Relaxed surfaces of ScAlRu2 (Fm-3m)

Miller indices refer to the conventional cell with roughly a = 6.2 Å. A slab's termination, or an adsorbate's site, needn't be the most stable one. Unless it was free, the lattice is the bulk crystal's, which may come from another functional.

A (110) slab (7 Al, 14 Ru and 7 Sc atoms), relaxed in r2SCAN:
28
Lattice="4.3686 0 0 0 6.1781 0 0 0 28.0057" pbc="T T F"
Sc 0 0 7.351
Ru 2.184 1.663 7.522
Ru 2.184 4.516 7.522
Al 0 3.089 7.583
Al 2.184 0 9.594
Ru 0 1.499 9.62
Ru 0 4.679 9.62
Sc 2.184 3.089 9.692
Sc 0 0 11.816
Ru 2.184 1.53 11.818
Al 0 3.089 11.817
Ru 2.184 4.648 11.818
Al 2.184 0 14.003
Ru 0 1.543 14.003
Sc 2.184 3.089 14.003
Ru 0 4.635 14.003
Sc 0 0 16.189
Ru 2.184 1.53 16.188
Al 0 3.089 16.189
Ru 2.184 4.648 16.188
Sc 2.184 3.089 18.314
Al 2.184 0 18.412
Ru 0 1.499 18.386
Ru 0 4.679 18.386
Al 0 3.089 20.423
Ru 2.184 1.663 20.484
Ru 2.184 4.516 20.484
Sc 0 0 20.654

A (311) slab (14 Al, 28 Ru and 14 Sc atoms), relaxed in r2SCAN:
56
Lattice="4.3686 0 0 0 14.4889 0 0 0 27.9394" pbc="T T F"
Sc 0 14.345 7.536
Ru 0 11.848 8.042
Ru 2.184 6.32 8.051
Al 2.184 1.772 8.586
Al 0 9.272 8.556
Ru 2.184 13.774 8.839
Ru 0 6.728 8.915
Sc 0 4.015 9.193
Sc 2.184 11.147 9.286
Ru 2.184 8.41 9.604
Ru 0 1.304 9.67
Al 0 13.139 10.273
Al 2.184 5.858 10.438
Ru 2.184 3.269 10.598
Ru 0 10.54 10.735
Sc 2.184 0.611 11.203
Sc 0 7.946 11.285
Ru 0 5.233 11.581
Ru 2.184 12.475 11.66
Al 0 2.647 12.011
Al 2.184 9.873 12.092
Ru 2.184 7.233 12.607
Ru 0 14.477 12.565
Sc 2.184 4.569 13.031
Sc 0 11.847 13.069
Ru 2.184 1.966 13.482
Ru 0 9.244 13.542
Al 0 6.586 13.97
Al 2.184 13.83 13.97
Ru 0 3.928 14.397
Ru 2.184 11.206 14.457
Sc 0 1.325 14.871
Sc 2.184 8.603 14.909
Ru 2.184 5.938 15.332
Ru 0 13.183 15.374
Al 2.184 3.299 15.847
Al 0 10.525 15.928
Ru 2.184 0.696 16.279
Ru 0 7.939 16.358
Sc 0 5.226 16.654
Sc 2.184 12.561 16.736
Ru 0 2.632 17.204
Ru 2.184 9.903 17.341
Al 2.184 7.314 17.502
Al 0 0.032 17.666
Ru 2.184 4.761 18.335
Ru 0 11.868 18.27
Sc 2.184 2.024 18.654
Sc 0 9.157 18.747
Ru 0 6.444 19.025
Ru 2.184 13.887 19.1
Al 0 3.9 19.384
Al 2.184 11.4 19.354
Ru 0 1.323 19.898
Ru 2.184 6.852 19.888
Sc 0 13.316 20.404

A (100) slab (5 Al, 10 Ru and 5 Sc atoms), relaxed in r2SCAN with the first 8 atoms held:
20
Lattice="4.3686 0 0 0 4.3686 0 0 0 28.8007" pbc="T T F"
Sc 0 0 12.084
Al 2.184 2.184 12.084
Ru 2.184 0 13.628
Ru 0 2.184 13.628
Al 0 0 15.173
Sc 2.184 2.184 15.173
Ru 2.184 0 16.717
Ru 0 2.184 16.717
Ru 1.628 0 7.431
Ru 0.317 2.184 7.52
Sc 2.303 2.184 8.999
Al 4.283 0 9.111
Ru 2.149 0 10.524
Ru 0.05 2.184 10.524
Sc 4.368 0 18.205
Al 2.183 2.184 18.312
Ru 2.182 0 19.89
Ru 4.367 2.184 19.891
Al 4.367 0 21.085
Sc 2.184 2.184 21.358

A (210) slab (16 Al, 32 Ru and 16 Sc atoms), relaxed in r2SCAN:
64
Lattice="6.1781 0 0 0 13.8147 0 0 0 25.9517" pbc="T T F"
Ru 1.262 2.321 7.708
Ru 4.916 2.321 7.708
Sc 0 13.693 8.1
Al 3.089 0.255 8.219
Sc 3.089 6.637 8.151
Al 0 6.736 8.326
Ru 1.345 4.643 8.763
Ru 4.833 4.643 8.763
Ru 1.773 11.832 8.884
Ru 4.405 11.832 8.884
Sc 0 9.772 9.344
Sc 3.089 2.769 9.625
Al 3.089 9.623 9.62
Al 0 2.666 9.808
Ru 1.559 7.59 10.072
Ru 4.619 7.59 10.072
Ru 1.522 0.661 10.213
Ru 4.657 0.661 10.213
Al 3.089 5.527 10.832
Sc 0 5.527 10.948
Al 0 12.411 10.887
Sc 3.089 12.45 11.028
Ru 1.514 10.352 11.54
Ru 4.664 10.352 11.54
Ru 1.561 3.463 11.642
Ru 4.617 3.463 11.642
Al 0 8.328 12.211
Sc 0 1.332 12.305
Al 3.089 1.37 12.292
Sc 3.089 8.319 12.271
Ru 1.565 6.242 12.933
Ru 4.613 6.242 12.933
Ru 1.524 13.099 13.019
Ru 4.654 13.099 13.019
Sc 3.089 4.194 13.646
Al 0 4.156 13.659
Sc 0 11.021 13.681
Al 3.089 11.013 13.74
Ru 1.528 2.063 14.31
Ru 4.65 2.063 14.31
Ru 1.575 8.989 14.412
Ru 4.603 8.989 14.412
Sc 0 6.89 14.924
Sc 3.089 -0.001 15.004
Al 0 -0.001 15.12
Al 3.089 6.93 15.064
Ru 1.568 4.865 15.739
Ru 4.611 4.865 15.739
Ru 1.53 11.75 15.879
Ru 4.648 11.75 15.879
Al 3.089 2.86 16.144
Sc 0 2.757 16.326
Al 0 9.717 16.332
Sc 3.089 9.569 16.608
Ru 1.316 7.509 17.067
Ru 4.862 7.509 17.067
Ru 1.744 0.883 17.189
Ru 4.434 0.883 17.189
Al 3.089 12.605 17.626
Al 0 5.271 17.732
Sc 0 12.704 17.801
Sc 3.089 5.648 17.852
Ru 1.827 3.205 18.244
Ru 4.351 3.205 18.244

A (331) slab (16 Al, 32 Ru and 16 Sc atoms), relaxed in r2SCAN:
64
Lattice="8.7372 0 0 2.1843 9.5211 0 0 0 26.2388" pbc="T T F"
Sc 8.728 0.066 7.612
Ru 4.477 7.982 8.039
Ru 8.638 7.989 8.027
Al 6.573 6.355 8.226
Al 2.172 6.587 8.338
Ru 8.769 5.122 8.582
Ru 4.342 5.165 8.552
Sc 6.512 3.446 8.714
Sc 2.231 3.503 8.712
Ru 4.362 1.866 9.241
Ru 6.551 8.74 9.25
Ru 8.745 2.014 9.27
Al 2.097 0.52 9.662
Al 6.64 0.516 9.663
Ru 2.187 8.543 9.947
Sc 4.417 7.031 10.381
Sc 8.688 7.042 10.376
Ru 6.549 5.444 10.637
Ru 2.184 5.478 10.659
Al 4.364 4.002 10.931
Al 8.742 4.041 10.98
Ru 2.21 2.546 11.253
Ru 6.527 2.541 11.26
Sc 4.371 0.966 11.65
Sc 8.734 1.051 11.721
Ru 4.352 9.037 12.1
Ru 8.755 9.043 12.087
Al 2.188 7.496 12.436
Al 6.547 7.478 12.497
Ru 4.375 6.021 12.796
Ru 8.73 5.993 12.787
Sc 2.204 4.517 13.121
Sc 6.533 4.502 13.118
Ru 4.363 2.999 13.443
Ru 8.744 3.027 13.452
Al 2.19 1.542 13.742
Al 6.549 1.524 13.803
Ru 6.57 9.504 14.139
Ru 10.904 9.498 14.151
Sc 8.741 7.969 14.518
Sc 4.367 8.054 14.589
Ru 2.21 6.479 14.978
Ru 6.527 6.474 14.986
Al 4.373 5.018 15.308
Al 8.733 4.979 15.259
Ru 6.553 3.542 15.58
Ru 2.188 3.576 15.602
Sc 4.32 1.989 15.857
Sc 8.786 1.978 15.863
Ru 6.55 0.477 16.292
Al 2.097 8.504 16.576
Al 6.641 8.5 16.577
Ru 2.186 0.28 16.989
Ru 8.73 7.006 16.968
Ru 4.375 7.154 16.998
Sc 6.506 5.517 17.526
Sc 2.225 5.574 17.525
Ru 4.395 3.855 17.686
Ru 8.705 3.898 17.656
Al 6.565 2.433 17.901
Al 2.165 2.665 18.013
Ru 4.26 1.038 18.2
Ru 8.837 1.031 18.212
Sc 8.746 8.954 18.627
